Relaxed point defects in AgZnInSe3 (Cm)

Each is one defect in a periodic cell, named by the atoms that it adds and removes. Nearby atoms may have rearranged, and its site needn't be the most stable one. Unless it was free, the lattice is the bulk crystal's, which may come from another functional.

Zn in place of one In atom (Ag8In7Se24Zn9, charge -1), relaxed in r2SCAN+rVV10:
48
Lattice="2.5666 8.2635 -5.4067 2.5666 -8.2635 -5.4067 -11.2947 0 -5.3571" pbc="T T T"
In -5.485 -2.071 -12.641
In -5.483 2.069 -12.641
Se 0.9 -1.964 -11.199
Se 0.902 1.956 -11.199
Se -6.078 -4.129 -11.1
Se -6.075 -0.001 -11.112
Se -6.08 4.126 -11.1
Ag -1.692 -2.05 -10.828
Ag -8.705 -0.002 -10.79
Ag -1.692 2.059 -10.834
Se -2.489 -4.113 -9.394
Se 4.41 -2.051 -9.414
Se -2.514 0.004 -9.388
Se 4.412 2.052 -9.414
Se -2.491 4.114 -9.393
Zn 2.017 -2.07 -9.017
Zn 2.019 2.055 -9.015
Zn -4.845 -4.135 -8.927
Zn -4.874 -0.006 -8.927
Zn -4.847 4.124 -8.928
Se 1.408 -4.133 -7.79
Se 1.411 -0.006 -7.772
Se 1.407 4.122 -7.792
Se -5.505 -6.203 -7.745
Se -5.515 -2.071 -7.727
Se -5.514 2.06 -7.726
Se -5.506 6.191 -7.741
In -1.132 -4.2 -7.221
In -8.065 -2.06 -7.214
In -1.133 -0.002 -7.237
In -8.063 2.056 -7.214
In -1.133 4.193 -7.222
Se -1.711 -2.087 -5.74
Se -8.632 -0.002 -5.671
Se -1.712 2.083 -5.739
Ag 2.578 -4.132 -5.446
Ag -4.338 -2.01 -5.37
Ag -4.342 2.007 -5.366
Ag 2.575 4.134 -5.448
Se 1.824 -2.067 -3.988
Se 1.827 2.065 -3.989
Se -4.983 -0.003 -3.839
Zn -0.556 -2.015 -3.521
Zn -7.336 -0.01 -3.523
Zn -0.553 2.006 -3.523
Se -1.282 -0.003 -2.355
Zn -3.672 -0.004 -1.824
Ag 0.014 0.002 -0.099

In in place of one Se atom (Ag8In9Se23Zn8, charge +3), loosely relaxed in r2SCAN+rVV10:
48
Lattice="2.5666 8.2635 -5.4067 2.5666 -8.2635 -5.4067 -11.2947 0 -5.3571" pbc="T T T"
Zn -2.913 -0.014 -14.271
In -5.516 -2.055 -12.61
In -5.506 2.04 -12.611
In 2.131 0.006 -11.723
Se -6.08 -4.117 -11.096
Se -6.085 -0.006 -11.101
Se -6.077 4.1 -11.097
Se 0.817 -2.095 -11.043
Se 0.819 2.103 -11.037
Ag -8.682 -0.004 -10.854
Ag -8.662 -4.145 -10.691
Ag -1.813 -2.121 -10.724
Ag -1.815 2.123 -10.726
Ag -8.657 4.142 -10.681
Se 4.406 -2.041 -9.406
Se -2.503 0 -9.382
Se 4.409 2.04 -9.403
Se -2.517 -4.217 -9.312
Se -2.519 4.217 -9.308
Zn -4.894 -4.163 -8.954
Zn -4.85 -0.016 -8.994
Zn -4.896 4.149 -8.953
Zn 2.051 -2.13 -8.869
Zn 2.055 2.14 -8.864
Se -5.57 -2.054 -7.775
Se 1.439 0.004 -7.788
Se -5.569 2.031 -7.779
Se -5.489 -6.198 -7.697
Se 1.477 -4.159 -7.67
Se 1.482 4.17 -7.664
Se -5.498 6.177 -7.691
In -1.082 0.003 -7.275
In -1.046 -4.175 -7.215
In -8.135 -2.148 -7.25
In -8.134 2.13 -7.249
In -1.042 4.18 -7.217
Se -8.716 -0.009 -5.767
Ag -4.158 -2.49 -5.675
Se -1.642 -2.072 -5.744
Se -1.646 2.079 -5.747
Ag -4.167 2.476 -5.674
In -5.338 -0.01 -5.044
Se 1.863 -2.036 -4.05
Se 1.864 2.03 -4.05
Zn -0.465 -2.165 -3.564
Zn -0.464 2.18 -3.571
Se -1.142 0.006 -2.594
Ag -0.155 0.001 -0.147

In in place of one Se atom (Ag8In9Se23Zn8, charge -1), relaxed in r2SCAN+rVV10:
48
Lattice="2.5666 8.2635 -5.4067 2.5666 -8.2635 -5.4067 -11.2947 0 -5.3571" pbc="T T T"
Zn -2.132 -0.061 -14.156
Se -2.991 2.022 -13.042
In -5.547 -2.118 -12.552
In -5.523 2.095 -12.556
Se -6.126 -4.235 -11.089
Se 0.831 -2.016 -11.055
Se -6.099 -0.007 -11.074
Se -6.117 4.208 -11.089
Se 0.827 2.067 -11.034
Ag -8.712 0.003 -10.784
Ag -1.766 -2.253 -10.679
Ag -1.788 2.267 -10.706
Se -2.485 0.007 -9.432
Se -2.514 -4.375 -9.306
Se 4.401 -2.023 -9.349
Se 4.406 2.022 -9.344
Se -2.528 4.369 -9.296
Zn -4.909 -4.291 -8.949
Zn 2.035 -2.078 -8.937
Zn -4.835 -0.013 -8.948
Zn 2.046 2.096 -8.922
Zn -4.923 4.243 -8.937
Se -5.553 -2.144 -7.894
Se -5.553 2.102 -7.87
Se 1.453 -4.179 -7.764
Se 1.419 0.006 -7.753
Se 1.457 4.208 -7.771
Se -5.578 6.172 -7.6
In -1.125 0.016 -7.277
In -1.061 -4.235 -7.171
In -8.084 -2.014 -7.225
In -8.092 1.991 -7.226
In -1.056 4.274 -7.172
Ag -4.121 -2.376 -5.754
Se -1.561 -2.078 -5.754
Se -1.55 2.115 -5.762
Se -8.666 -0.013 -5.671
Ag -4.119 2.293 -5.718
Ag 2.549 -4.203 -5.4
Ag -11.242 0.002 -5.401
Ag 2.554 4.205 -5.41
In -5.077 -0.04 -4.672
Se 1.862 -2.081 -4.029
Se 1.862 2.089 -4.031
Zn -0.472 -1.929 -3.464
Zn -0.478 1.972 -3.473
Se -1.221 0.021 -2.275
In -4.001 0.046 -2.07

In in place of one Se atom (Ag8In9Se23Zn8, charge -3), loosely relaxed in r2SCAN+rVV10:
48
Lattice="2.5666 8.2635 -5.4067 2.5666 -8.2635 -5.4067 -11.2947 0 -5.3571" pbc="T T T"
In -5.443 -1.789 -12.699
In -5.464 1.789 -12.716
Se -5.969 -4.008 -11.147
Se 0.868 -2.034 -11.055
Se 0.866 2.04 -11.055
Se -5.962 4.004 -11.146
Ag -8.55 -3.944 -11.018
In -6.601 0.003 -10.956
Ag -8.541 3.96 -11.004
Ag -1.797 -1.985 -10.803
Ag -1.795 1.986 -10.82
Ag 5.089 0.001 -10.749
Se -3.224 0.005 -9.816
Se -2.457 -4.081 -9.313
Se -2.445 4.074 -9.314
Zn -4.86 -4.089 -8.975
Zn -4.846 4.085 -8.975
Zn 2.273 -1.981 -8.924
Zn 2.268 1.983 -8.92
Zn -5.331 -0.008 -8.721
In -0.976 0 -8.153
Se -5.434 -6.165 -7.839
Se 1.345 -4.062 -7.844
Se 1.355 4.069 -7.835
Se -5.418 6.16 -7.834
Se -5.524 2.148 -7.556
Se -5.522 -2.155 -7.545
Se 1.877 -0.001 -7.529
In -1.156 -4.063 -7.104
In -8.074 -2.128 -7.083
In -8.076 2.124 -7.086
In -1.147 4.069 -7.103
Se -1.597 -1.876 -5.832
Se -1.596 1.881 -5.838
Se -8.658 -0.002 -5.676
Ag -4.137 -2.133 -5.292
Ag -4.135 2.142 -5.31
Ag 2.075 0.006 -4.916
Se 1.974 -6 -4.203
Se 1.984 6.009 -4.187
Se -4.988 0.007 -3.99
Se 1.772 -2.268 -3.841
Se 1.763 2.277 -3.84
Zn -0.63 -2.096 -3.594
Zn -0.64 2.099 -3.596
Zn -7.361 -0.001 -3.536
Se -1.154 0.002 -2.36
In -3.687 0.004 -1.802

In in place of one Se atom (Ag8In9Se23Zn8, charge +2, atomic moments summing to 0.7 μB), relaxed in r2SCAN+rVV10:
48
Lattice="2.5666 8.2635 -5.4067 2.5666 -8.2635 -5.4067 -11.2947 0 -5.3571" pbc="T T T"
Zn -2.932 0.004 -14.275
In -5.545 -2.063 -12.599
In -5.541 2.066 -12.592
In 2.318 -0.011 -11.362
Se -6.081 -4.141 -11.095
Se 0.733 -2.151 -11.064
Se -6.103 0.001 -11.096
Se 0.738 2.134 -11.071
Se -6.079 4.146 -11.093
Ag -8.67 -4.194 -10.739
Ag -1.861 -2.143 -10.717
Ag -1.857 2.154 -10.714
Ag -8.667 4.222 -10.732
Se 4.392 -2.018 -9.385
Se -2.504 0.002 -9.391
Se 4.401 2.045 -9.378
Se -2.524 -4.259 -9.32
Se -2.527 4.256 -9.304
Zn -4.89 -4.18 -8.958
Zn -4.845 0.005 -9
Zn 1.996 -2.179 -8.93
Zn 2.002 2.165 -8.935
Zn -4.896 4.176 -8.949
Se -5.537 -2.051 -7.787
Se 1.443 -0.004 -7.821
Se -5.542 2.053 -7.786
Se -5.525 -6.195 -7.692
Se 1.464 -4.2 -7.704
Se 1.465 4.186 -7.703
Se -5.528 6.2 -7.696
In -8.106 -2.149 -7.3
In -1.068 -0.001 -7.285
In -8.106 2.149 -7.295
In -1.06 -4.205 -7.205
In -1.058 4.189 -7.193
Se -1.615 -2.069 -5.765
Se -8.625 0 -5.807
Se -1.634 2.056 -5.757
Ag -4.125 -2.484 -5.68
Ag -4.162 2.395 -5.646
Ag 2.573 0.012 -5.498
In -5.33 -0.06 -4.923
Se 1.876 -2.07 -4.088
Se 1.88 2.09 -4.087
Zn -0.46 -2.097 -3.558
Zn -0.457 2.088 -3.563
Se -1.16 -0.004 -2.584
Ag 0.005 0.015 -0.13

In in place of one Se atom (Ag8In9Se23Zn8, charge -2, atomic moments summing to 0.5 μB), relaxed in r2SCAN+rVV10:
48
Lattice="2.5666 8.2635 -5.4067 2.5666 -8.2635 -5.4067 -11.2947 0 -5.3571" pbc="T T T"
Zn -2.11 -0.006 -14.144
In -5.529 -2.13 -12.551
In -5.536 2.116 -12.546
Se -6.127 -4.236 -11.084
Se -6.093 -0.008 -11.083
Se 0.848 2.03 -11.063
Se -6.13 4.225 -11.083
Se 0.838 -2.037 -11.045
Ag -8.704 0.009 -10.782
Ag -1.77 -2.217 -10.716
Ag -1.756 2.219 -10.727
Se -2.489 0.003 -9.419
Se -2.514 -4.291 -9.302
Se 4.393 -2.001 -9.338
Se 4.394 2.004 -9.338
Se -2.515 4.277 -9.296
Zn -4.899 -4.271 -8.949
Zn 2.024 -2.083 -8.925
Zn -4.84 -0.012 -8.945
Zn 2.023 2.091 -8.936
Zn -4.901 4.246 -8.946
Se -5.531 -2.144 -7.881
Se -5.545 2.121 -7.896
Se 1.465 -4.192 -7.76
Se 1.46 4.202 -7.776
Se 1.406 0.007 -7.747
Se -5.576 -6.213 -7.631
Se -5.568 6.194 -7.634
In -1.146 0.004 -7.251
In -1.059 -4.244 -7.176
In -8.06 -2.017 -7.234
In -8.076 1.993 -7.23
In -1.061 4.245 -7.167
Ag -4.144 -2.318 -5.672
Se -1.568 -2.103 -5.745
Se -8.63 -0.019 -5.67
Se -1.595 2.105 -5.742
Ag -4.174 2.292 -5.684
Ag 2.543 -4.218 -5.387
Ag -11.201 0.002 -5.409
Ag 2.536 4.228 -5.403
In -5.094 -0.014 -4.683
Se 1.866 -2.079 -4.032
Se 1.86 2.094 -4.039
Zn -0.479 -1.932 -3.479
Zn -0.483 1.96 -3.492
Se -1.211 0.016 -2.27
In -4.011 -0.017 -2.131

In in place of one Ag atom (Ag7In9Se24Zn8, charge +2), loosely relaxed in r2SCAN+rVV10:
48
Lattice="2.5666 8.2635 -5.4067 2.5666 -8.2635 -5.4067 -11.2947 0 -5.3571" pbc="T T T"
Zn -2.292 -0.003 -14.296
In -5.409 -2.045 -12.561
In -5.41 2.043 -12.562
Se 0.851 -2.092 -11.156
Se 0.848 2.084 -11.155
Se -6.07 -4.115 -11.107
Se -6.096 -0.001 -11.096
Se -6.07 4.112 -11.105
Ag -8.674 -4.066 -10.837
Ag -1.761 -2.065 -10.818
In 5.107 -0.001 -10.76
Ag -1.766 2.061 -10.823
Ag -8.676 4.062 -10.843
Se -2.505 -4.122 -9.392
Se 4.448 -2.105 -9.428
Se -2.504 -0.002 -9.4
Se 4.445 2.099 -9.427
Se -2.506 4.117 -9.394
Zn 2 -2.036 -8.993
Zn 1.995 2.034 -8.991
Zn -4.85 -4.096 -8.927
Zn -4.851 -0.002 -8.926
Zn -4.85 4.095 -8.925
Se -5.483 -6.184 -7.764
Se 1.419 -4.095 -7.777
Se 1.427 -0.002 -7.774
Se 1.416 4.095 -7.779
Se -5.482 6.182 -7.76
Se -5.516 -2.051 -7.73
Se -5.511 2.047 -7.728
In -1.136 -4.096 -7.252
In -8.048 -2.128 -7.255
In -1.134 -0.004 -7.255
In -8.044 2.124 -7.253
In -1.137 4.085 -7.253
Se -1.721 -2.048 -5.71
Se -8.704 -0.002 -5.699
Se -1.717 2.04 -5.708
Ag -4.33 -2.094 -5.411
Ag 2.584 -0.004 -5.443
Ag -4.323 2.091 -5.409
Se 1.837 -2.061 -4.009
Se -5.081 -0.001 -4.018
Se 1.843 2.056 -4.009
Zn -0.513 -2.135 -3.568
Zn -0.505 2.137 -3.566
Se -1.152 -0.001 -2.31
In -3.794 -0.004 -1.825

In in place of one Zn atom (Ag8In9Se24Zn7, charge +1), relaxed in r2SCAN+rVV10:
48
Lattice="2.5666 8.2635 -5.4067 2.5666 -8.2635 -5.4067 -11.2947 0 -5.3571" pbc="T T T"
In -5.567 -2.074 -12.606
In -5.569 2.066 -12.611
Se -6.09 -4.154 -11.096
Se 0.854 -2.074 -11.127
Se -6.083 -0.002 -11.095
Se 0.852 2.075 -11.126
Se -6.095 4.145 -11.101
Ag -8.704 -4.126 -10.81
Ag -1.736 -2.066 -10.755
Ag -8.699 -0.001 -10.811
Ag 5.095 0.002 -10.819
Ag -1.741 2.085 -10.757
Se -2.504 -4.15 -9.371
Se 4.406 -2.081 -9.413
Se -2.509 0.006 -9.383
Se 4.403 2.085 -9.417
Se -2.518 4.159 -9.372
Zn -4.854 -4.093 -8.958
Zn 2.043 -2.065 -8.954
Zn 2.041 2.07 -8.952
Zn -4.87 4.062 -8.959
Zn -4.863 -0.01 -8.94
Se 1.421 -4.133 -7.775
Se 1.422 0.002 -7.778
Se 1.416 4.136 -7.775
Se -5.548 -6.108 -7.665
Se -5.513 -2.061 -7.746
Se -5.514 2.038 -7.738
Se -5.547 6.088 -7.663
In -8.057 -2.115 -7.278
In -8.058 2.106 -7.275
In -1.108 -4.13 -7.236
In -1.111 0 -7.248
In -1.114 4.129 -7.241
Se -8.719 -0.006 -5.795
Se -1.696 -2.065 -5.735
Se -1.696 2.065 -5.735
Ag -4.296 -2.118 -5.456
Ag 2.586 4.132 -5.452
Ag -4.296 2.117 -5.444
Se 1.84 -2.065 -4.035
Se -4.91 -0.003 -3.994
Se 1.844 2.066 -4.036
Zn -0.515 -2.079 -3.559
Zn -0.51 2.083 -3.562
In -7.411 -0.01 -3.53
Se -1.117 0.003 -2.379
In -3.62 0.001 -1.753

In in place of one Zn atom (Ag8In9Se24Zn7, charge -1), relaxed in r2SCAN+rVV10:
48
Lattice="2.5666 8.2635 -5.4067 2.5666 -8.2635 -5.4067 -11.2947 0 -5.3571" pbc="T T T"
In -1.697 -0.012 -12.812
In -5.628 -2.148 -12.698
In -5.614 2.132 -12.701
Se -6.207 -4.169 -11.152
Se -6.05 -0.004 -11.196
Se -6.192 4.161 -11.164
Ag -1.819 -2.162 -10.853
Ag -8.663 0.002 -10.853
Ag -1.835 2.161 -10.869
Se 4.334 -1.956 -9.496
Se 4.34 1.939 -9.495
Se -2.555 -4.176 -9.393
Se -2.506 0.002 -9.391
Se -9.392 2.049 -9.359
Se -2.556 4.173 -9.393
Zn -4.945 -3.987 -9.045
Zn 1.992 -2.043 -9.008
Zn -4.884 -0.003 -8.992
Zn 1.999 2.043 -9.004
Zn -4.949 3.989 -9.045
Se -5.702 -5.916 -7.817
Se 1.415 -4.121 -7.809
Se -5.539 -2.009 -7.782
Se 1.347 -0.001 -7.778
Se -5.538 2.004 -7.785
Se 1.423 4.124 -7.808
Se -5.715 5.898 -7.798
In -1.126 -4.132 -7.279
In -1.12 4.133 -7.285
In -8.076 -1.971 -7.168
In -1.196 0 -7.215
In -8.073 1.967 -7.158
Se -1.71 -6.194 -5.787
Se -1.705 6.198 -5.795
Se -1.691 -2.099 -5.722
Se -1.681 2.103 -5.724
Ag -4.313 -2.076 -5.486
Ag -10.927 -0.013 -5.453
Se -8.358 -0.006 -5.512
Ag -4.302 2.083 -5.501
Ag 2.468 -4.189 -5.4
Ag 2.489 4.179 -5.401
Se -4.945 0.009 -4.059
Se 1.9 -2.049 -4.01
Zn -0.454 -2.072 -3.573
Zn -0.453 2.077 -3.572
Se -1.005 0.002 -2.344
In -3.549 0.006 -1.926

One Ag vacancy (Ag15In16Se48Zn16, charge -1), relaxed in r2SCAN+rVV10:
95
Lattice="5.1332 8.2635 -10.8133 -5.1332 8.2635 10.8133 11.2947 8.2635 5.3571" pbc="T T T"
Se 8.326 10.32 -7.794
In 5.751 10.318 -7.336
Se 5.226 12.379 -5.768
Se 12.148 14.476 -5.77
Se 5.228 8.265 -5.748
Ag 2.591 8.263 -5.429
Se 8.782 12.394 -3.998
Zn 6.415 8.264 -3.575
Zn 6.409 12.395 -3.574
Zn 13.438 14.473 -3.624
Se 5.771 6.198 -2.383
Se 5.772 10.33 -2.381
Se 12.728 12.41 -2.435
Se 5.745 14.463 -2.396
Se 12.704 16.527 -2.425
In 10.19 12.394 -1.864
In 10.18 16.526 -1.859
In 3.229 6.178 -1.834
In 3.229 10.353 -1.834
In 3.202 14.524 -1.805
Se 9.581 14.455 -0.35
Se 9.581 18.598 -0.353
Se 2.619 4.12 -0.33
Se 2.656 8.265 -0.332
Se 9.614 10.328 -0.34
Se 2.621 12.411 -0.33
Se 2.466 16.53 -0.313
Ag 6.942 14.459 -0.054
Ag 0.012 8.269 0.001
Ag 6.978 10.333 -0.04
Ag -0.041 3.971 0.085
Ag -0.038 12.566 0.079
Se 6.243 8.264 1.406
Se 6.216 12.395 1.398
Se 13.139 14.466 1.378
Se 6.186 16.528 1.373
Se 13.14 18.587 1.378
Zn 3.845 4.116 1.834
Zn 3.874 8.264 1.844
Zn 3.845 12.412 1.834
Zn 10.774 14.439 1.84
Zn 3.796 16.529 1.766
Zn 10.775 18.609 1.837
Zn 10.798 10.248 1.875
Se 3.214 6.194 3.018
Se 3.214 10.334 3.018
Se 10.152 12.371 3.017
Se 3.192 14.473 3.017
Se 10.122 16.526 2.999
Se 10.15 20.677 3.015
Se 10.238 8.258 3.173
In 0.669 6.191 3.549
In 7.691 8.262 3.52
In 0.669 10.339 3.547
In 7.611 12.373 3.539
In 0.617 14.476 3.478
In 7.573 16.527 3.516
In 7.61 20.68 3.539
Se 7.016 10.313 5.043
Se 0.093 12.413 5.045
Se 7.012 14.457 5.036
Se 7.012 18.596 5.036
Se 0.086 8.265 5.055
Ag -2.54 4.121 5.382
Ag 4.39 6.202 5.373
Ag -2.55 8.262 5.4
Ag 4.393 10.325 5.372
Ag -2.54 12.405 5.382
Ag 4.377 14.464 5.356
Ag 4.376 18.592 5.359
Se 10.624 10.048 6.67
Se 10.622 23.009 6.671
Se 3.645 8.264 6.818
Se 3.648 12.396 6.812
Se 10.59 14.427 6.752
Se 3.652 16.527 6.812
Se 10.59 18.636 6.751
Zn 1.278 8.264 7.246
Zn 8.306 10.317 7.189
Zn 1.276 12.396 7.239
Zn 8.225 14.459 7.211
Zn 8.225 18.595 7.211
Se 0.612 10.329 8.417
Se 7.595 12.379 8.378
Se 7.58 16.527 8.394
In 5.057 12.394 8.945
In -1.93 10.272 9.009
In 5.038 16.527 8.951
Se 4.478 14.46 10.469
Ag 1.809 10.333 10.759
Ag 1.842 14.459 10.773
Se 1.082 12.396 12.211
Se 8.023 14.443 12.187
Se 8.025 18.609 12.187
Zn 5.66 14.532 12.683
